Relaxed structures from a DFT study of these cases:
- the O-O pair (interstitial O) in RuAl (Pm-3m); CsCl type structure, 108-site supercell
- interstitial O in RuAl (Pm-3m); CsCl type structure, 108-site supercell

They can include metastable forms, forms that only their symmetry keeps from distorting, and reference structures, such as a clean host or a free molecule. Many lattices were held, and may come from another functional. Learned potentials proposed many of the starting structures, and made any amorphous part.

A supercell with O in place of Al (53 Al, 1 O and 54 Ru atoms), relaxed in r2SCAN:
108
Lattice="8.9484 0 8.9484 0 8.9484 8.9484 -8.9484 0 8.9484" pbc="T T T"
Ru 0 0.001 2.983
Ru 0 2.982 2.983
Al -1.501 1.491 4.484
Al 1.493 1.491 4.475
Ru -5.901 0.065 6.031
Ru -3.048 0.065 6.031
Ru -3.048 2.918 6.031
Ru -0.004 2.99 5.959
Ru 0 5.966 5.967
O -4.474 1.491 7.457
Al -1.41 1.491 7.457
Al 1.499 1.491 7.457
Al 4.474 1.491 7.457
Al -1.501 4.464 7.457
Al 1.493 4.473 7.457
Ru -5.901 0.065 8.883
Ru -3.048 0.065 8.883
Ru -5.901 2.918 8.883
Ru -3.048 2.918 8.883
Ru 0 5.966 8.947
Ru -0.004 2.99 8.956
Ru 2.978 2.988 8.953
Ru -2.976 5.961 8.956
Ru 2.976 5.97 8.956
Ru 0.004 8.941 8.956
Al -7.447 1.491 10.43
Al -1.501 1.491 10.43
Al 1.493 1.491 10.439
Al 4.474 1.491 10.433
Al 7.456 1.491 10.439
Al -4.474 4.464 10.43
Al -1.508 4.457 10.423
Al 1.487 4.478 10.444
Al 4.474 4.473 10.439
Al -1.487 7.453 10.444
Al 1.508 7.474 10.423
Al -4.474 1.491 10.521
Ru 0 0.001 11.931
Ru -5.973 2.99 11.927
Ru -2.976 2.99 11.927
Ru 0 2.982 11.931
Ru 2.976 2.99 11.936
Ru 5.973 2.99 11.936
Ru -5.964 5.966 11.931
Ru -2.984 5.966 11.931
Ru 0 5.966 11.931
Ru 2.984 5.966 11.931
Ru 5.964 5.966 11.931
Ru -2.976 8.941 11.936
Ru 2.976 8.941 11.927
Al 4.474 1.491 13.341
Al -4.474 1.491 13.43
Al -1.493 1.491 13.424
Al 1.501 1.491 13.432
Al -7.461 4.478 13.419
Al -4.474 4.473 13.424
Al -1.487 4.478 13.419
Al 1.508 4.457 13.439
Al 4.474 4.464 13.432
Al 7.44 4.457 13.439
Al -4.474 7.467 13.432
Al -1.508 7.474 13.439
Al 1.487 7.453 13.419
Al 4.474 7.458 13.424
Ru -5.971 2.988 14.909
Ru -2.978 2.988 14.909
Ru 0.004 2.99 14.907
Ru -5.973 5.97 14.907
Ru -2.976 5.97 14.907
Ru 0 5.966 14.915
Ru 2.976 5.961 14.907
Ru 5.973 5.961 14.907
Ru -0.004 8.941 14.907
Ru 2.978 8.943 14.909
Ru 3.048 2.918 14.979
Al -1.499 1.491 16.405
Al 1.41 1.491 16.405
Al -4.474 4.467 16.405
Al -1.493 4.473 16.405
Al 1.501 4.464 16.405
Al 4.474 4.555 16.405
Al -4.474 7.376 16.405
Al -7.447 7.467 16.405
Al -1.501 7.467 16.405
Al 1.493 7.458 16.405
Al 4.474 7.464 16.405
Al 7.456 7.458 16.405
Ru -2.978 2.988 17.902
Ru 0.004 2.99 17.904
Ru -2.976 5.97 17.904
Ru 0 5.966 17.896
Ru 2.976 5.961 17.904
Ru -0.004 8.941 17.904
Ru 2.978 8.943 17.902
Ru 5.971 8.943 17.902
Al -1.487 4.478 19.392
Al 1.508 4.457 19.371
Al -4.474 7.467 19.378
Al -1.508 7.474 19.371
Al 1.487 7.453 19.392
Al 4.474 7.458 19.387
Ru 0 5.966 20.88
Ru -2.976 8.941 20.875
Ru 2.976 8.941 20.884
Al -1.487 7.453 22.367
Al 1.508 7.474 22.388
Ru -2.978 8.943 23.857
Ru 0.004 8.941 23.855

A supercell with O in place of Al (53 Al, 1 O and 54 Ru atoms), relaxed in r2SCAN:
108
Lattice="8.9484 0 8.9484 0 8.9484 8.9484 -8.9484 0 8.9484" pbc="T T T"
Al -1.49 1.491 4.465
Al 1.49 1.491 4.481
Ru -5.914 0.052 5.974
Ru -3.034 0.052 5.974
Ru -3.034 2.931 5.974
Ru -0.003 2.986 5.958
Ru 2.976 2.99 5.976
Ru 0 5.966 5.965
Al -1.463 1.491 7.425
Al -1.496 4.47 7.431
Al 1.487 1.491 7.46
Al 4.474 1.491 7.458
Al 1.49 4.475 7.467
Ru -5.964 0.001 8.898
Ru -2.984 0.001 8.898
O -4.474 1.491 8.874
Ru -2.984 2.982 8.898
Ru -0.027 2.984 8.947
Ru -2.981 5.938 8.947
Ru 0 5.966 8.944
Ru 2.976 2.989 8.952
Al 1.483 1.491 10.433
Al 4.474 1.491 10.43
Al 7.466 1.491 10.433
Al -1.497 4.469 10.439
Al 1.486 4.48 10.429
Al 4.474 4.483 10.433
Al -1.486 7.451 10.429
Al 1.497 7.463 10.439
Al -7.459 1.491 10.463
Al -1.489 1.491 10.463
Al -4.474 4.477 10.463
Al -4.474 1.491 10.689
Ru 0.004 2.989 11.934
Ru 2.978 2.988 11.92
Ru 5.971 2.988 11.92
Ru 8.944 2.989 11.934
Ru -2.977 5.97 11.934
Ru 0 5.966 11.932
Ru 2.977 5.961 11.934
Ru 5.971 5.961 11.934
Ru -2.978 8.943 11.92
Ru -0.004 8.943 11.934
Ru -5.981 2.998 11.951
Ru -2.967 2.998 11.951
Ru 2.967 8.933 11.951
Al -1.49 1.491 13.43
Al 1.49 1.491 13.413
Al 4.474 1.491 13.367
Al -7.465 4.482 13.428
Al -4.474 4.476 13.43
Al -1.483 4.482 13.428
Al 1.509 4.457 13.436
Al 4.474 4.475 13.413
Al 7.439 4.457 13.436
Al 1.483 7.449 13.428
Al -4.474 7.456 13.413
Al -1.509 7.475 13.436
Al 4.474 7.456 13.43
Al -4.474 1.491 13.461
Ru 3.034 2.931 14.923
Ru -2.976 2.99 14.924
Ru 0.003 2.986 14.907
Ru -5.969 5.968 14.907
Ru -2.979 5.968 14.907
Ru 0 5.966 14.914
Ru 2.979 5.963 14.907
Ru 5.969 5.963 14.907
Ru -0.003 8.945 14.907
Ru 2.976 8.941 14.924
Ru 5.973 8.941 14.924
Al -1.487 1.491 16.409
Al 1.463 1.491 16.374
Al -4.474 4.479 16.409
Al -1.49 4.475 16.415
Al 1.496 4.47 16.379
Al 4.474 4.503 16.374
Al -4.474 7.428 16.374
Al -7.452 7.462 16.379
Al -1.496 7.462 16.379
Al 1.49 7.456 16.415
Al 4.474 7.453 16.409
Al 7.458 7.456 16.415
Ru 2.984 2.982 17.847
Ru -2.976 2.989 17.9
Ru 0.027 2.984 17.896
Ru 2.981 5.938 17.896
Ru -5.967 5.993 17.896
Ru -2.981 5.993 17.896
Ru 0 5.966 17.892
Ru -8.921 8.947 17.896
Ru -0.027 8.947 17.896
Ru 2.976 8.942 17.9
Ru 5.972 8.942 17.9
Al -1.486 4.48 19.377
Al 1.497 4.469 19.388
Al 4.474 7.448 19.381
Al -4.474 7.455 19.412
Al -1.497 7.463 19.388
Al 1.486 7.451 19.377
Ru 0 5.966 20.88
Ru 2.977 5.97 20.882
Ru -2.967 8.933 20.899
Ru 0.004 8.943 20.882
Ru 2.978 8.943 20.868
Al -1.483 7.449 22.377
Al 1.509 7.475 22.385
Ru 0.003 8.945 23.855

A supercell with O in place of Al (53 Al, 1 O and 54 Ru atoms), relaxed in r2SCAN:
108
Lattice="8.9484 0 8.9484 0 8.9484 8.9484 -8.9484 0 8.9484" pbc="T T T"
Ru -0.001 0.008 2.982
Ru -0.001 2.981 2.981
Al -1.504 1.5 4.493
Al 1.494 1.501 4.476
Ru -5.955 0.011 5.976
Ru 2.985 0.002 5.968
Ru -0.009 2.992 5.962
Ru -3.125 2.841 6.132
Al -1.362 1.47 7.436
Al -1.491 4.475 7.447
Al 1.497 1.495 7.461
Al 4.476 1.493 7.459
Al 1.489 4.469 7.462
O -4.1 1.866 7.831
Ru -3.125 0.166 8.806
Ru -5.799 2.841 8.806
Ru 0.008 5.974 8.947
Ru 5.971 0.003 8.954
Ru -2.978 2.987 8.953
Ru -0.018 3.001 8.966
Ru 2.985 2.988 8.954
Ru -2.965 5.947 8.966
Ru 2.981 5.966 8.953
Ru 0.001 8.946 8.953
Al -7.438 1.5 10.427
Al -1.491 1.481 10.44
Al 1.489 1.496 10.435
Al 4.477 1.494 10.44
Al 7.458 1.505 10.441
Al -4.484 4.475 10.44
Al 1.492 4.48 10.445
Al 4.488 4.475 10.441
Al -1.486 7.458 10.445
Al 1.5 7.466 10.431
Al -1.441 4.525 10.49
Al -4.495 1.47 10.569
Ru -5.97 2.992 11.922
Ru -2.965 3.001 11.913
Ru 0.008 2.981 11.939
Ru 2.981 2.987 11.932
Ru -2.984 5.974 11.939
Ru 0.018 5.984 11.949
Ru 2.991 5.965 11.93
Ru 5.964 5.964 11.93
Ru -2.978 8.946 11.932
Ru 2.968 8.934 11.944
Ru 5.961 2.978 11.97
Al -4.47 1.495 13.428
Al -1.497 1.496 13.42
Al 1.487 1.482 13.418
Al 4.447 1.464 13.389
Al -7.464 4.475 13.415
Al -4.469 4.469 13.42
Al -1.486 4.48 13.423
Al 1.5 4.465 13.432
Al 4.482 4.462 13.442
Al 7.436 4.453 13.44
Al -4.483 7.452 13.418
Al -1.5 7.466 13.432
Al 1.494 7.46 13.425
Al 4.484 7.459 13.425
Ru -5.968 2.989 14.912
Ru -2.977 2.988 14.917
Ru 0.001 2.987 14.912
Ru 2.977 2.973 14.908
Ru -5.974 5.956 14.905
Ru -2.978 5.966 14.912
Ru -0.001 5.965 14.922
Ru 2.968 5.979 14.9
Ru 5.974 5.957 14.91
Ru 8.944 5.961 14.911
Ru -2.992 8.942 14.908
Ru 0.013 8.934 14.9
Al -1.491 1.494 16.408
Al 1.458 1.464 16.378
Al -4.472 4.475 16.408
Al -1.491 4.475 16.419
Al 1.51 4.462 16.414
Al 4.453 4.603 16.384
Al -4.501 7.424 16.378
Al -7.462 7.452 16.396
Al -1.504 7.476 16.414
Al 1.494 7.459 16.415
Al 4.478 7.463 16.409
Al 7.452 7.455 16.41
Ru -2.975 2.99 17.904
Ru 0.039 2.978 17.892
Ru -2.988 6.005 17.892
Ru -0.001 5.964 17.895
Ru 2.979 5.957 17.906
Ru -5.972 8.942 17.887
Ru -0.009 8.945 17.906
Ru 2.981 8.946 17.903
Al -1.495 4.471 19.385
Al 1.509 4.453 19.367
Al 1.484 7.45 19.389
Al -4.466 7.476 19.376
Al -1.512 7.474 19.367
Al 4.479 7.455 19.383
Ru -0.007 5.959 20.873
Ru 2.979 5.961 20.875
Ru -2.974 8.945 20.871
Ru -0.005 8.945 20.875
Ru 2.974 8.94 20.87
Al -1.491 7.45 22.364
Al 1.496 7.461 22.375
Ru -2.976 8.946 23.86
Ru -0.009 8.94 23.854

A supercell with O in place of Ru (54 Al, 1 O and 53 Ru atoms), relaxed in r2SCAN:
108
Lattice="8.9484 0 8.9484 0 8.9484 8.9484 -8.9484 0 8.9484" pbc="T T T"
Ru -3.002 0 3.002
Ru 0.002 0 2.985
Al -1.491 1.501 4.465
Al 1.499 1.484 4.482
O -5.966 0 5.966
Ru -2.965 0 5.966
Ru -0.022 0 5.966
Ru 2.983 0 5.966
Ru -3.002 2.964 5.966
Ru 0.002 2.981 5.966
Al 1.499 1.484 7.449
Al 4.467 1.484 7.449
Al -1.491 4.474 7.443
Al -4.462 1.504 7.469
Al -1.491 1.501 7.466
Al 1.482 4.474 7.466
Ru -8.929 0 8.929
Ru -3.002 0 8.929
Ru 0.002 0 8.946
Ru 5.963 0 8.946
Ru -5.966 2.964 8.929
Ru -0.002 2.984 8.95
Ru 2.983 2.981 8.946
Ru 5.967 2.984 8.95
Ru -2.981 5.964 8.95
Ru -5.966 0 8.966
Ru 2.983 0 8.971
Ru -2.973 2.993 8.958
Ru -0.01 5.956 8.958
Al -7.466 1.501 10.44
Al -4.465 1.501 10.44
Al -1.491 1.477 10.44
Al 1.482 1.501 10.44
Al 4.484 1.501 10.44
Al 7.457 1.477 10.44
Al -4.488 4.474 10.44
Al -1.491 4.474 10.44
Al 1.506 4.474 10.44
Al 4.46 4.474 10.44
Al 1.482 7.448 10.44
Al -1.491 7.471 10.44
Ru -5.966 0 11.909
Ru -2.985 0 11.933
Ru 2.983 0 11.914
Ru -5.966 2.981 11.933
Ru -2.981 2.984 11.93
Ru -0.01 2.993 11.921
Ru 5.975 2.993 11.921
Ru 8.947 2.984 11.93
Ru -2.973 5.956 11.921
Ru -0.002 5.964 11.93
Ru 2.983 5.968 11.933
Ru 5.967 5.964 11.93
Ru 0.019 0 11.95
Ru 2.983 2.964 11.95
Ru -5.966 5.985 11.95
Al -4.482 1.484 13.43
Al -1.491 1.501 13.413
Al 1.479 1.504 13.41
Al 4.487 1.504 13.41
Al -7.466 4.474 13.413
Al -4.465 4.474 13.413
Al -1.491 4.474 13.437
Al 1.482 4.474 13.413
Al 4.484 4.474 13.413
Al 7.457 4.474 13.437
Al -4.462 7.445 13.41
Al -1.491 7.448 13.413
Al 1.499 7.465 13.43
Al 4.467 7.465 13.43
Ru -2.961 0 14.914
Ru -0.017 0 14.914
Ru -5.966 3.005 14.914
Ru -2.985 2.981 14.914
Ru 0.019 2.964 14.914
Ru 2.983 3 14.914
Ru -5.966 5.948 14.914
Ru 2.983 5.943 14.914
Ru -8.929 5.985 14.914
Ru -3.002 5.985 14.914
Ru 0.002 5.968 14.914
Ru 5.963 5.968 14.914
Al -1.491 1.501 16.415
Al 1.479 1.504 16.418
Al -4.465 4.474 16.415
Al -1.491 4.474 16.391
Al 1.482 4.474 16.415
Al 4.484 4.474 16.415
Al -7.469 7.445 16.418
Al -4.462 7.445 16.418
Al -1.491 7.448 16.415
Al 7.457 7.448 16.415
Al 1.499 7.465 16.398
Al 4.467 7.465 16.398
Ru -0.01 2.993 17.907
Ru -5.966 5.985 17.878
Ru -2.973 5.956 17.907
Ru -0.002 5.964 17.898
Ru 2.983 5.968 17.895
Al -1.491 4.474 19.388
Al 1.506 4.474 19.388
Al -4.465 7.448 19.388
Al 1.482 7.448 19.388
Al 4.484 7.448 19.388
Al -1.491 7.471 19.388
Ru -0.01 5.956 20.87
Al -1.491 7.448 22.362
Al 1.479 7.445 22.359

A supercell with O in place of Ru (54 Al, 1 O and 53 Ru atoms), relaxed in r2SCAN:
108
Lattice="8.9484 0 8.9484 0 8.9484 8.9484 -8.9484 0 8.9484" pbc="T T T"
Ru -2.988 0.009 2.999
Ru 0.007 0.001 2.984
Al -1.482 1.511 4.463
Al 1.492 1.486 4.483
Ru -2.931 0.016 5.981
Ru -0.002 0.001 5.967
Ru 2.983 0.002 5.968
Ru -2.987 2.974 5.97
Ru 0.007 2.988 5.968
Al -4.465 1.49 7.456
Al -1.475 1.51 7.475
Al 1.502 1.49 7.456
Al 4.463 1.49 7.456
Al -1.493 4.472 7.451
Al 1.496 4.481 7.457
Ru -2.987 0.004 8.94
Ru -5.966 2.966 8.931
Ru -2.987 5.961 8.948
Ru 0.007 0.002 8.953
Ru 5.959 0.002 8.953
Ru -2.979 2.985 8.951
Ru 0.011 2.988 8.954
Ru 2.983 2.988 8.954
Ru 5.954 2.988 8.954
Ru -0.01 5.953 8.962
Al -7.459 1.494 10.434
Al -4.472 1.494 10.434
Al -1.493 1.486 10.437
Al 1.496 1.492 10.447
Al 4.469 1.492 10.447
Al 7.458 1.486 10.437
Al -4.486 4.46 10.426
Al -1.496 4.471 10.437
Al 1.508 4.479 10.445
Al 4.458 4.479 10.445
Al -1.493 7.466 10.44
Al 1.486 7.454 10.437
Ru -5.966 0 11.925
Ru -2.99 0.001 11.933
Ru 0.005 0.009 11.947
Ru -8.944 2.982 11.927
Ru -5.966 2.974 11.938
Ru -2.987 2.982 11.927
Ru -0.01 2.996 11.918
Ru 2.983 2.974 11.949
Ru 5.975 2.996 11.918
Ru -5.966 5.938 11.903
Ru -2.978 5.952 11.918
Ru -0.001 5.965 11.931
Ru 2.983 5.972 11.938
Ru 5.966 5.965 11.931
Al -4.475 1.486 13.431
Al -1.501 1.511 13.411
Al 1.457 1.52 13.405
Al 4.509 1.52 13.405
Al -7.47 4.474 13.414
Al -4.461 4.474 13.414
Al -1.493 4.475 13.432
Al 1.486 4.472 13.42
Al 4.48 4.472 13.42
Al 7.458 4.475 13.432
Al -4.372 7.45 13.415
Al -1.482 7.447 13.413
Al 1.496 7.461 13.427
Al 4.469 7.461 13.427
O -5.966 8.084 14.05
Ru -2.981 0.001 14.915
Ru -0.052 0.016 14.93
Ru -5.966 3.005 14.911
Ru -2.989 2.988 14.916
Ru 0.004 2.974 14.918
Ru 2.983 2.966 14.91
Ru -5.966 5.953 14.879
Ru -2.988 5.982 14.923
Ru 0.007 5.967 14.915
Ru 2.983 5.96 14.914
Ru 5.959 5.967 14.915
Al -1.507 1.51 16.424
Al 1.482 1.49 16.404
Al -4.479 4.481 16.406
Al -1.49 4.472 16.4
Al 1.489 4.468 16.408
Al 4.476 4.468 16.408
Al -7.492 7.44 16.434
Al -4.44 7.44 16.434
Al -1.482 7.446 16.425
Al 7.448 7.446 16.425
Al 1.492 7.465 16.4
Al 4.474 7.465 16.4
Ru 0.004 0.004 17.888
Ru -0.004 2.985 17.899
Ru -5.966 5.983 17.888
Ru -2.973 5.953 17.91
Ru 0.004 5.961 17.896
Ru 2.983 5.972 17.888
Ru -5.966 8.944 17.88
Ru 2.983 8.945 17.919
Al -1.487 4.471 19.385
Al 1.503 4.46 19.374
Al 1.478 7.448 19.388
Al 4.487 7.448 19.388
Al -4.468 7.454 19.386
Al -1.49 7.466 19.389
Ru -0.005 5.952 20.866
Ru 2.983 8.914 20.867
Al -1.501 7.447 22.361
Al 1.389 7.45 22.364
Ru 0.005 5.982 23.871

A supercell with O in place of Ru (54 Al, 1 O and 53 Ru atoms), relaxed in r2SCAN:
108
Lattice="8.9484 0 8.9484 0 8.9484 8.9484 -8.9484 0 8.9484" pbc="T T T"
Al -1.487 1.503 4.455
Al 1.488 1.481 4.471
Ru -2.948 0.018 5.966
Ru -0.008 -0.001 5.966
Ru -2.981 2.977 5.966
Ru -0.001 2.977 5.966
Ru 2.983 2.979 5.966
Al -1.488 4.481 7.45
Al -4.456 1.529 7.476
Al -1.487 1.503 7.476
Al 1.488 1.481 7.46
Al 4.478 1.481 7.46
Al 1.459 4.437 7.489
Ru 2.983 2.977 8.949
Ru 0.008 5.979 8.94
Ru -5.966 0.018 8.983
Ru 2.983 -0.001 8.956
Ru -5.966 2.977 8.95
Ru -2.968 2.996 8.963
Ru -0.014 2.982 8.962
Ru 5.98 2.982 8.962
Al -7.476 1.503 10.444
Al -4.455 1.503 10.444
Al -1.491 1.455 10.44
Al 1.473 1.503 10.436
Al 4.493 1.503 10.436
Al 7.457 1.455 10.44
Al -4.481 4.481 10.443
Al -1.491 4.505 10.44
Al 1.499 4.481 10.436
Al 4.467 4.481 10.436
Al 1.489 7.445 10.438
Al -1.491 7.469 10.44
Ru -5.966 -0.001 11.924
Ru 2.983 0.018 11.897
Ru -5.966 2.977 11.93
Ru -2.969 2.982 11.917
Ru -0.015 2.996 11.916
Ru 2.983 2.977 11.93
Ru 5.981 2.996 11.916
Ru 8.934 2.982 11.917
Ru -2.991 5.979 11.939
Ru 0.001 5.968 11.932
Ru 2.983 5.967 11.936
Ru 5.965 5.968 11.932
Ru 0.002 8.94 11.933
Ru -5.966 5.978 11.965
Ru -3.015 8.938 11.964
Al -4.471 1.481 13.419
Al -1.496 1.503 13.404
Al 1.473 1.529 13.404
Al 4.493 1.529 13.404
Al -7.489 4.437 13.39
Al -4.442 4.437 13.39
Al -1.495 4.481 13.43
Al 1.486 4.467 13.417
Al 4.48 4.467 13.417
Al 7.461 4.481 13.43
Al -1.493 7.445 13.42
Al 1.496 7.462 13.427
Al 4.47 7.462 13.427
Al -4.536 7.484 13.484
Ru -2.975 -0.001 14.914
Ru -0.034 0.018 14.914
Ru -2.982 2.977 14.914
Ru -0.002 2.977 14.914
Ru 2.983 2.972 14.914
Ru -5.966 5.753 14.914
Ru -8.915 5.978 14.914
Ru -3.016 5.978 14.914
Ru 0.005 5.967 14.914
Ru 2.983 5.952 14.914
Ru 5.961 5.967 14.914
O -5.966 7.874 14.914
Ru 2.983 8.944 14.914
Al -7.395 7.484 16.344
Al -4.536 7.484 16.344
Al -1.496 1.503 16.424
Al 1.473 1.529 16.424
Al -4.442 4.437 16.438
Al -1.495 4.481 16.398
Al 1.486 4.467 16.411
Al 4.48 4.467 16.411
Al -1.493 7.445 16.408
Al 7.459 7.445 16.408
Al 1.496 7.462 16.401
Al 4.47 7.462 16.401
Ru -0.015 2.996 17.912
Ru -5.966 5.978 17.864
Ru -2.991 5.979 17.889
Ru 0.001 5.968 17.896
Ru 2.983 5.967 17.892
Ru 5.965 5.968 17.896
Ru -8.916 8.938 17.864
Ru -3.015 8.938 17.864
Ru 0.002 8.94 17.895
Ru 5.964 8.94 17.895
Al -1.491 4.505 19.388
Al 1.499 4.481 19.392
Al -4.472 7.445 19.387
Al 1.489 7.445 19.39
Al 4.477 7.445 19.39
Al -1.491 7.469 19.388
Ru 0.008 5.979 20.888
Ru -2.985 8.94 20.882
Ru 0.033 8.938 20.912
Al -1.49 7.445 22.368
Al 1.553 7.484 22.433

A supercell with interstitial O (54 Al, 1 O and 54 Ru atoms), relaxed in r2SCAN:
109
Lattice="8.9484 0 8.9484 0 8.9484 8.9484 -8.9484 0 8.9484" pbc="T T T"
Ru 0 0 0
Ru -2.947 0 2.947
Ru -0.024 0 2.985
Ru 2.978 0 2.978
O -4.474 0 4.474
Al -1.477 1.534 4.474
Al 1.485 1.486 4.474
Ru -6.001 0 6.001
Ru -2.947 0 6.001
Ru -0.024 0 5.964
Ru 2.978 0 5.97
Ru 5.97 0 5.97
Ru -2.962 3.012 5.986
Ru 0.007 2.987 5.97
Ru 2.979 2.969 5.97
Ru -0.007 5.961 5.97
Al -4.474 1.534 7.471
Al -1.483 1.506 7.465
Al 1.49 1.477 7.458
Al 4.474 1.486 7.463
Al -1.481 4.484 7.468
Al 1.481 4.465 7.468
Ru -5.964 0 8.925
Ru -2.985 0 8.925
Ru 0 0 8.948
Ru 0 2.977 8.948
Ru 2.979 2.987 8.942
Ru -2.979 5.961 8.942
Ru 0 5.971 8.948
Ru 2.985 0 8.972
Ru 5.964 0 8.972
Ru -2.979 2.987 8.955
Ru 2.979 5.961 8.955
Al -7.458 1.477 10.439
Al -4.474 1.486 10.433
Al -1.49 1.477 10.439
Al 1.483 1.506 10.431
Al 4.474 1.534 10.426
Al 7.465 1.506 10.431
Al -4.474 4.467 10.435
Al -1.481 4.465 10.429
Al 1.481 4.484 10.429
Al 4.474 4.482 10.435
Al -1.483 7.442 10.431
Al 1.49 7.471 10.439
Ru -2.978 0 11.927
Ru 0.024 0 11.933
Ru 2.947 0 11.896
Ru -5.97 2.969 11.927
Ru -2.979 2.969 11.927
Ru -0.007 2.987 11.927
Ru 2.962 3.012 11.91
Ru 5.986 3.012 11.91
Ru -2.962 5.936 11.91
Ru 0.007 5.961 11.927
Ru 2.979 5.979 11.927
Al -4.474 1.484 13.423
Al -1.485 1.486 13.423
Al 1.477 1.534 13.423
Al 4.474 1.809 13.423
Al -4.474 4.428 13.423
Al -7.461 4.467 13.423
Al -1.487 4.467 13.423
Al 1.487 4.482 13.423
Al 4.474 4.52 13.423
Al 7.461 4.482 13.423
Al -4.474 7.14 13.423
Al -1.477 7.414 13.423
Al 1.485 7.463 13.423
Al 4.474 7.464 13.423
Ru 0.024 0 14.912
Ru -2.979 2.969 14.918
Ru -0.007 2.987 14.918
Ru 2.962 3.012 14.935
Ru -5.986 5.936 14.935
Ru -2.962 5.936 14.935
Ru 0.007 5.961 14.918
Ru 2.979 5.979 14.918
Ru 5.97 5.979 14.918
Al -1.49 1.477 16.407
Al 1.483 1.506 16.414
Al -4.474 4.467 16.41
Al -1.481 4.465 16.416
Al 1.481 4.484 16.416
Al 4.474 4.482 16.41
Al -7.465 7.442 16.414
Al -4.474 7.414 16.419
Al -1.483 7.442 16.414
Al 1.49 7.471 16.407
Al 4.474 7.463 16.412
Al 7.458 7.471 16.407
Ru -2.979 2.987 17.89
Ru 0 2.977 17.897
Ru 2.979 2.987 17.904
Ru -2.979 5.961 17.904
Ru 0 5.971 17.897
Ru 2.979 5.961 17.89
Al -1.481 4.484 19.377
Al 1.481 4.465 19.377
Al 1.483 7.442 19.38
Al 4.474 7.414 19.374
Al -4.474 7.463 19.382
Al -1.49 7.471 19.387
Ru 0.007 2.987 20.876
Ru 2.962 5.936 20.859
Ru -2.979 5.979 20.876
Ru -0.007 5.961 20.876
Al 1.477 7.414 22.371
Al -1.485 7.463 22.371

A supercell with interstitial O (54 Al, 1 O and 54 Ru atoms), relaxed in r2SCAN:
109
Lattice="8.9484 0 8.9484 0 8.9484 8.9484 -8.9484 0 8.9484" pbc="T T T"
Ru -0.041 0 2.952
Ru 2.978 0 2.987
Ru 0.005 2.988 3
O -2.983 0 4.474
Al -1.503 1.479 4.474
Al 1.47 1.468 4.474
Ru 0.005 2.988 5.948
Ru -5.925 0 5.996
Ru -0.041 0 5.996
Ru 2.978 0 5.961
Ru 5.966 0 5.982
Ru -2.983 2.942 5.996
Ru -2.983 0 6.463
Al 1.486 1.496 7.449
Al 4.458 1.508 7.442
Al -1.487 4.469 7.449
Al 1.491 4.474 7.41
Al -4.578 1.596 7.526
Al -1.387 1.596 7.526
Ru -2.983 0 8.939
Ru 2.974 0 8.925
Ru 2.951 3.015 8.921
Ru 0.032 5.934 8.921
Ru -5.974 0 8.972
Ru 0.009 0 8.972
Ru 5.966 0 8.958
Ru -2.983 2.991 8.972
Ru 0.032 3.015 8.976
Ru 2.951 5.934 8.976
Al -7.462 1.496 10.448
Al 1.496 1.496 10.448
Al 4.37 1.596 10.371
Al 7.561 1.596 10.371
Al -4.479 4.479 10.448
Al -1.487 4.479 10.448
Al 4.47 4.469 10.448
Al -1.387 7.353 10.371
Al 1.486 7.452 10.448
Al -4.491 1.508 10.454
Al -1.475 1.508 10.454
Al 1.491 4.474 10.487
Ru 5.966 0 11.434
Ru -2.983 0 11.915
Ru 0.004 0 11.935
Ru 3.024 0 11.9
Ru 5.966 2.942 11.9
Ru -2.983 2.987 11.935
Ru 2.977 2.988 11.949
Ru -5.971 5.96 11.949
Ru -2.983 6.006 11.9
Ru 0.005 5.96 11.949
Ru 5.966 5.961 11.935
Ru -5.964 2.981 11.95
Ru -0.002 2.981 11.95
Ru 2.985 5.967 11.95
Al -4.469 1.486 13.423
Al -1.497 1.486 13.423
Al 1.512 1.468 13.423
Al 4.486 1.479 13.423
Al -7.457 4.474 13.423
Al -4.451 4.495 13.423
Al -1.515 4.495 13.423
Al 1.491 4.474 13.423
Al 4.498 4.453 13.423
Al 7.433 4.453 13.423
Al -4.462 7.469 13.423
Al -1.503 7.469 13.423
Al 1.47 7.481 13.423
Al 4.48 7.463 13.423
Ru 0.004 0 14.91
Ru -5.964 2.981 14.895
Ru -2.983 2.987 14.91
Ru -0.002 2.981 14.895
Ru 2.977 2.988 14.897
Ru -5.971 5.96 14.897
Ru -2.983 6.006 14.945
Ru 0.005 5.96 14.897
Ru 2.985 5.967 14.895
Ru 5.966 5.961 14.91
Al -1.475 1.508 16.391
Al 1.496 1.496 16.398
Al -4.479 4.479 16.398
Al -1.487 4.479 16.398
Al 1.491 4.474 16.358
Al 4.47 4.469 16.398
Al 4.458 7.44 16.391
Al 7.474 7.44 16.391
Al -7.452 7.452 16.398
Al 1.486 7.452 16.398
Al -4.578 7.353 16.475
Al -1.387 7.353 16.475
Ru 0.009 0 17.873
Ru -2.983 2.991 17.873
Ru 0.032 3.015 17.869
Ru 2.951 3.015 17.924
Ru 0.032 5.934 17.924
Ru 2.951 5.934 17.869
Ru -2.983 5.957 17.92
Ru 5.966 5.957 17.873
Al 4.37 7.353 19.319
Al -1.487 4.469 19.396
Al 1.491 4.474 19.435
Al -4.491 7.44 19.403
Al -1.475 7.44 19.403
Al 1.496 7.452 19.396
Ru -0.002 5.967 20.899
Al -1.497 7.463 22.371
Al 1.512 7.481 22.371
Ru -0.002 5.967 23.843
